Relaxed crystal structures

YAg3PdO4 (P4/nmm), relaxed in r2SCAN:
{"group": "P4/nmm", "origin": 2, "cell": {"a": 5.528, "c": 9.336}, "sites": [["Ag", "2a", 0.75, 0.25, 0], ["Ag", "2c", 0.25, 0.25, 0.0194], ["Ag", "2c", 0.25, 0.25, 0.7169], ["Y", "2b", 0.75, 0.25, 0.5], ["Pd", "2c", 0.25, 0.25, 0.3121], ["O", "8j", 0.0034, 0.0034, 0.355]]}

YAg3PdO4 (P-1), relaxed in r2SCAN:
{"group": "P-1", "cell": {"a": 8.613, "b": 7.191, "c": 5.997, "alpha": 92.97, "beta": 63.97, "gamma": 59.24}, "sites": [["Y", "2i", 0.0861, 0.032, 0.2031], ["O", "2i", 0.8217, 0.2357, 0.1341], ["O", "2i", 0.8224, 0.2528, 0.6342], ["O", "2i", 0.2803, 0.1261, 0.8986], ["O", "2i", 0.2805, 0.1053, 0.3887], ["Pd", "1d", 0.5, 0, 0], ["Pd", "1f", 0.5, 0, 0.5], ["Ag", "2i", 0.8038, 0.5328, 0.0719], ["Ag", "2i", 0.7919, 0.5594, 0.5852], ["Ag", "1h", 0.5, 0.5, 0.5], ["Ag", "1e", 0.5, 0.5, 0]]}

YAg3PdO4 (P3), relaxed in r2SCAN:
{"group": "P3", "cell": {"a": 7.299, "c": 21.326}, "sites": [["Pd", "1a", 0, 0, 0], ["Y", "3d", 0.4996, 0.5032, 0.008], ["O", "3d", 0.8515, 0.152, 0.9539], ["O", "1b", "1/3", "2/3", 0.9682], ["O", "3d", 0.1413, 0.8573, 0.044], ["O", "1c", "2/3", "1/3", 0.0375], ["Pd", "3d", 0.1649, 0.8349, 0.1381], ["Y", "1c", "2/3", "1/3", 0.1414], ["O", "3d", 0.475, 0.5253, 0.1153], ["O", "3d", 0.8589, 0.1413, 0.1605], ["Pd", "1b", "1/3", "2/3", 0.2714], ["Y", "3d", 0.8341, 0.1658, 0.2781], ["O", "3d", 0.1895, 0.8105, 0.2296], ["O", "1c", "2/3", "1/3", 0.2422], ["O", "3d", 0.4767, 0.5232, 0.3136], ["O", "1a", 0, 0, 0.3123], ["Pd", "3d", 0.5005, 0.5006, 0.4065], ["Y", "1a", 0, 0, 0.4193], ["O", "3d", 0.808, 0.1916, 0.3871], ["O", "3d", 0.1882, 0.8112, 0.4199], ["O", "3d", 0.5281, 0.4787, 0.4998], ["O", "1a", 0, 0, 0.5356], ["Ag", "3d", 0.196, 0.7978, 0.5271], ["Ag", "1c", "2/3", "1/3", 0.5633], ["Ag", "3d", 0.0849, 0.4953, 0.6365], ["Ag", "3d", 0.2484, 0.171, 0.6228], ["Ag", "1a", 0, 0, 0.7405], ["Ag", "3d", 0.4289, 0.1474, 0.7408], ["Ag", "3d", 0.5749, 0.853, 0.7479], ["Ag", "1b", "1/3", "2/3", 0.8625], ["Ag", "3d", 0.7613, 0.806, 0.8608], ["Ag", "3d", 0.9027, 0.5264, 0.8549]]}

YAg3PdO4 (R3), relaxed in r2SCAN:
{"group": "R3", "cell": {"a": 6.239, "c": 37.601}, "sites": [["Y", "3a", 0, 0, 0], ["Pd", "9b", 0.5001, 0.5006, 0.0016], ["O", "9b", 0.8209, 0.1805, 0.0295], ["O", "9b", 0.181, 0.8165, 0.9733], ["Y", "3a", 0, 0, 0.1682], ["Y", "3a", 0, 0, 0.836], ["O", "9b", 0.7031, 0.6664, 0.1369], ["O", "9b", 0.9645, 0.6669, 0.1988], ["Ag", "9b", 0.762, 0.6482, 0.0843], ["Ag", "9b", 0.899, 0.6858, 0.2516], ["Ag", "3a", 0, 0, 0.4659], ["Ag", "3a", 0, 0, 0.5413], ["Ag", "3a", 0, 0, 0.3933]]}

YAg3PdO4 (P1), relaxed in r2SCAN:
{"group": "P1", "cell": {"a": 6.033, "b": 6.145, "c": 25.582, "alpha": 91.17, "beta": 92.14, "gamma": 61.03}, "sites": [["O", "1a", 0, 0, 0.958], ["O", "1a", 0.3211, 0.3405, 0.9498], ["O", "1a", 0.6565, 0.6851, 0.954], ["Y", "1a", 0.3348, 0.01, -0.0021], ["Y", "1a", 0.6638, 0.3439, -0.0089], ["Y", "1a", 0.0006, 0.6724, -0.0026], ["O", "1a", 0.6741, 0.0165, 0.0348], ["O", "1a", 0.0029, 0.343, 0.0345], ["O", "1a", 0.3497, 0.6657, 0.0346], ["Ag", "1a", 0.6886, 0.0172, 0.1156], ["Ag", "1a", 0.0102, 0.3468, 0.1155], ["Ag", "1a", 0.3612, 0.6647, 0.1155], ["O", "1a", 0.7017, 0.0104, 0.1955], ["O", "1a", 0.0285, 0.3467, 0.1956], ["O", "1a", 0.367, 0.674, 0.1955], ["Y", "1a", 0.3707, 0.0098, 0.2353], ["Y", "1a", 0.7032, 0.3462, 0.2376], ["Y", "1a", 0.0358, 0.678, 0.2377], ["O", "1a", 0.0438, 0.009, 0.2757], ["O", "1a", 0.3733, 0.3431, 0.2752], ["O", "1a", 0.704, 0.6844, 0.2777], ["Ag", "1a", 1.0121, 0.0997, 0.3541], ["Ag", "1a", 0.4243, 0.2759, 0.355], ["Ag", "1a", 0.6949, 0.732, 0.3605], ["O", "1a", 0.9507, 0.2449, 0.4281], ["O", "1a", 0.456, 0.239, 0.4365], ["O", "1a", 0.7162, 0.7268, 0.4455], ["O", "1a", 0.2315, 0.7023, 0.4663], ["Pd", "1a", 0.0863, 0.4831, 0.4449], ["Pd", "1a", 0.5859, 0.483, 0.4458], ["Ag", "1a", 0.0417, 0.0729, 0.5052], ["Ag", "1a", 0.5554, 0.0367, 0.5085], ["Ag", "1a", 0.7063, 0.5129, 0.5497], ["Ag", "1a", 0.2144, 0.5063, 0.5496], ["O", "1a", 0.0924, 0.9034, 0.5839], ["O", "1a", 0.6005, 0.8889, 0.5888], ["O", "1a", 0.891, 0.3367, 0.6382], ["O", "1a", 0.3984, 0.3216, 0.6442], ["Pd", "1a", 0.2438, 0.1141, 0.613], ["Pd", "1a", 0.7458, 0.1122, 0.6135], ["Ag", "1a", 0.3645, 0.6936, 0.6715], ["Ag", "1a", 0.8602, 0.6941, 0.6737], ["Ag", "1a", -0.0563, 0.0963, 0.7158], ["Ag", "1a", 0.4344, 0.1227, 0.7188], ["O", "1a", 0.2513, 0.4457, 0.7794], ["O", "1a", 0.0176, 0.9269, 0.8014], ["O", "1a", 0.7338, 0.4741, 0.7564], ["O", "1a", 0.5124, 0.9355, 0.7946], ["Pd", "1a", 0.3792, 0.6932, 0.7818], ["Pd", "1a", 0.8808, 0.6916, 0.7822], ["Ag", "1a", 0.0528, 0.8993, 0.8818], ["Ag", "1a", 0.2954, 0.3634, 0.8648], ["Ag", "1a", 0.5873, 0.8255, 0.8772], ["Ag", "1a", 0.7936, 0.3435, 0.8416]]}

YAg3PdO4 (P1), relaxed in r2SCAN:
{"group": "P1", "cell": {"a": 5.58, "b": 5.585, "c": 15.08, "alpha": 93.32, "beta": 83.08, "gamma": 120.02}, "sites": [["Y", "1a", 0, 0, 0], ["Pd", "1a", 0.3251, 0.6605, 0.0112], ["Pd", "1a", 0.6578, 0.3295, 0.01], ["O", "1a", 0.3243, 0.0238, 0.0829], ["O", "1a", 0.9405, 0.3251, 0.0827], ["O", "1a", 0.6388, 0.64, 0.0817], ["O", "1a", 0.6653, 0.0188, 0.9383], ["O", "1a", -0.006, 0.6236, 0.9379], ["O", "1a", 0.3932, 0.3456, 0.933], ["Ag", "1a", 0.2627, 0.0432, 0.2193], ["Ag", "1a", 0.8766, 0.2879, 0.2192], ["Ag", "1a", 0.6313, 0.6567, 0.2186], ["O", "1a", 0.2103, 0.0428, 0.3587], ["O", "1a", 0.8292, 0.2792, 0.3586], ["O", "1a", 0.593, 0.6618, 0.3584], ["Pd", "1a", 0.8542, -0.0062, 0.4288], ["Y", "1a", 0.1959, 0.661, 0.4037], ["Y", "1a", 0.5106, 0.3274, 0.4616], ["O", "1a", 0.5027, -0.0528, 0.4999], ["O", "1a", 0.8769, 0.7128, 0.5004], ["O", "1a", 0.1117, 0.3203, 0.5], ["Ag", "1a", 0.4336, -0.0579, 0.6504], ["Ag", "1a", 0.8216, 0.7082, 0.6521], ["Ag", "1a", 0.0743, 0.3159, 0.6508], ["Ag", "1a", 0.711, -0.0069, 0.7943], ["Ag", "1a", 0.0587, 0.6351, 0.7937], ["Ag", "1a", 0.418, 0.3336, 0.7818]]}

YAg3PdO4 (P-1), relaxed in r2SCAN:
{"group": "P-1", "cell": {"a": 5.984, "b": 8.546, "c": 6.142, "alpha": 107.65, "beta": 65.1, "gamma": 91.3}, "sites": [["Y", "2i", 1.0787, 0.0851, 0.2474], ["O", "2i", 0.2139, 0.309, 0.4621], ["O", "2i", 0.243, 0.9113, 0.3691], ["O", "2i", 0.9673, 0.3346, 0.2103], ["O", "2i", 0.2534, -0.0202, 0.8341], ["Pd", "1g", 0, 0.5, 0.5], ["Pd", "1f", 0.5, 0, 0.5], ["Ag", "2i", 1.1391, 0.3296, 0.8363], ["Ag", "2i", 0.5893, 0.3334, 0.2999], ["Ag", "2i", 0.6214, 0.3525, 0.8238]]}

YAg3PdO4 (C2/m), relaxed in r2SCAN:
{"group": "C2/m", "cell": {"a": 5.852, "b": 19.633, "c": 6.466, "beta": 116.56}, "sites": [["Ag", "4g", 0, 0.1056, 0], ["Ag", "4h", 0, 0.1122, 0.5], ["Ag", "4i", 0.2402, 0, 0.8366], ["Y", "4g", 0, 0.3056, 0], ["Pd", "4f", 0.25, 0.25, 0.5], ["O", "8j", 0.1244, 0.2603, 0.7466], ["O", "8j", 0.244, 0.107, 0.8495]]}

YAg3PdO4 (P1), relaxed in r2SCAN:
{"group": "P1", "cell": {"a": 6.168, "b": 6.117, "c": 17.189, "alpha": 83.92, "beta": 89.68, "gamma": 118.82}, "sites": [["Y", "1a", 0, 0, 0], ["Pd", "1a", 0.5025, -0.0008, -0.0007], ["Pd", "1a", 0.0022, 0.4943, -0.0003], ["Pd", "1a", 0.5025, 0.4974, 0.0038], ["O", "1a", 0.1712, 0.7902, 0.0605], ["O", "1a", 0.1751, 0.3312, 0.0678], ["O", "1a", 0.6318, 0.7994, 0.067], ["O", "1a", 0.8324, 0.2055, 0.936], ["O", "1a", 0.8288, 0.6611, 0.938], ["O", "1a", 0.3738, 0.2068, 0.9373], ["Ag", "1a", 0.1884, 0.6361, 0.1725], ["Ag", "1a", 0.6945, 0.9867, 0.1714], ["Ag", "1a", 0.2041, 0.1021, 0.1825], ["O", "1a", 0.7879, 1.2261, 0.2579], ["O", "1a", 0.2956, 0.5695, 0.2848], ["Pd", "1a", 0.0603, 0.2084, 0.3209], ["O", "1a", 0.3488, 0.1989, 0.3753], ["O", "1a", 0.8235, 0.8439, 0.3614], ["Ag", "1a", 0.6037, 0.4706, 0.2586], ["Ag", "1a", 0.5195, 0.9463, 0.3775], ["Ag", "1a", 0.0543, -0.2979, 0.3229], ["Ag", "1a", 0.902, 0.3191, 0.4585], ["Ag", "1a", 0.4122, 0.403, 0.4692], ["Ag", "1a", 0.967, 0.8328, 0.4719], ["O", "1a", 0.7607, 0.1751, 0.5806], ["O", "1a", 0.4246, 0.508, 0.5814], ["O", "1a", 0.0894, 0.8353, 0.5838], ["Y", "1a", 0.078, 0.1492, 0.6431], ["Y", "1a", 0.7456, 0.4813, 0.642], ["Y", "1a", 0.4146, 0.8179, 0.6404], ["O", "1a", 0.4008, 0.1259, 0.7015], ["O", "1a", 0.0698, 0.4607, 0.702], ["O", "1a", 0.7327, 0.7948, 0.702], ["Ag", "1a", 0.3969, 0.179, 0.8183], ["Ag", "1a", 0.9425, 0.3314, 0.8179], ["Ag", "1a", 0.781, 0.7209, 0.8192]]}

YAg3PdO4 (Pnma), relaxed in r2SCAN:
{"group": "Pnma", "cell": {"a": 10.123, "b": 6.579, "c": 8.034}, "sites": [["Y", "4c", 0.0814, 0.25, 0.9928], ["Pd", "4c", 0.3633, 0.25, 0.2066], ["O", "8d", 0.2603, 0.4419, 0.0641], ["O", "8d", 0.0337, 0.5326, 0.8342], ["Ag", "8d", 0.4003, 0.4728, 0.8642], ["Ag", "4c", 0.2614, 0.75, 0.0934]]}

YAg3PdO4 (C2/m), relaxed in r2SCAN:
{"group": "C2/m", "cell": {"a": 14.447, "b": 6.534, "c": 6.006, "beta": 75.4}, "sites": [["Y", "4i", 0.2738, 0, 0.1164], ["Pd", "4i", 0.3478, 0, 0.5663], ["O", "8j", 0.365, 0.1914, 0.2996], ["O", "8j", 0.1688, 0.278, 0.1819], ["Ag", "8j", 0.518, 0.2323, 0.2319], ["Ag", "4i", 0.3572, 0.5, 0.328]]}

YAg3PdO4 (Pnma), relaxed in r2SCAN+rVV10:
{"group": "Pnma", "cell": {"a": 10.021, "b": 6.575, "c": 7.991}, "sites": [["Y", "4c", 0.08, 0.25, 0.9916], ["Pd", "4c", 0.3621, 0.25, 0.2072], ["O", "8d", 0.2592, 0.4424, 0.0643], ["O", "8d", 0.0349, 0.5322, 0.8341], ["Ag", "8d", 0.4001, 0.4726, 0.8642], ["Ag", "4c", 0.2617, 0.75, 0.0946]]}

YAg3PdO4 (R3), relaxed in r2SCAN+rVV10:
{"group": "R3", "cell": {"a": 6.197, "c": 37.533}, "sites": [["Y", "3a", 0, 0, 0], ["Pd", "9b", 0.5003, 0.5007, 0.0016], ["O", "9b", 0.8206, 0.18, 0.0298], ["O", "9b", 0.1811, 0.8165, 0.973], ["Y", "3a", 0, 0, 0.1683], ["Y", "3a", 0, 0, 0.8359], ["O", "9b", 0.7029, 0.6667, 0.137], ["O", "9b", 0.9657, 0.6666, 0.1988], ["Ag", "9b", 0.7645, 0.6497, 0.0844], ["Ag", "9b", 0.8983, 0.6843, 0.2515], ["Ag", "3a", 0, 0, 0.4661], ["Ag", "3a", 0, 0, 0.542], ["Ag", "3a", 0, 0, 0.3935]]}

YAg3PdO4 (C2/c), relaxed in r2SCAN:
{"group": "C2/c", "cell": {"a": 11.539, "b": 9.044, "c": 5.353, "beta": 117.19}, "sites": [["Y", "4e", 0, 0.1103, 0.25], ["Pd", "4c", 0.25, 0.25, 0], ["O", "8f", 0.1314, 0.0868, 0.0358], ["O", "8f", 0.1277, 0.2677, 0.5823], ["Ag", "4e", 0, 0.3703, 0.75], ["Ag", "8f", 0.3034, 0.0705, 0.6263]]}

YAg3PdO4 (Cmce), relaxed in r2SCAN:
{"group": "Cmce", "cell": {"a": 6.675, "b": 17.315, "c": 9.091}, "sites": [["Ag", "8f", 0, 0.1696, 0.2055], ["Ag", "16g", 0.2233, 0.0666, 0.4114], ["Y", "8f", 0, 0.1156, 0.7697], ["Pd", "8c", 0.25, 0.25, 0], ["O", "8e", 0.25, 0.483, 0.25], ["O", "8f", 0, 0.245, 0.8769], ["O", "16g", 0.2191, 0.1434, 0.5859]]}

YAg3PdO4 (Pnma), relaxed in HSE06:
{"group": "Pnma", "cell": {"a": 10.172, "b": 6.541, "c": 8.104}, "sites": [["Y", "4c", 0.0834, 0.25, 0.9953], ["Pd", "4c", 0.3656, 0.25, 0.2058], ["O", "8d", 0.2635, 0.441, 0.0637], ["O", "8d", 0.0326, 0.5331, 0.8348], ["Ag", "8d", 0.3997, 0.4752, 0.8624], ["Ag", "4c", 0.2633, 0.75, 0.0922]]}

YAg3PdO4 (Cmce), relaxed in HSE06:
{"group": "Cmce", "cell": {"a": 6.714, "b": 17.271, "c": 9.103}, "sites": [["Ag", "8f", 0, 0.1722, 0.208], ["Ag", "16g", 0.2263, 0.0672, 0.4116], ["Y", "8f", 0, 0.1161, 0.7686], ["Pd", "8c", 0.25, 0.25, 0], ["O", "8e", 0.25, 0.4839, 0.25], ["O", "8f", 0, 0.2442, 0.8815], ["O", "16g", 0.2196, 0.1437, 0.5862]]}
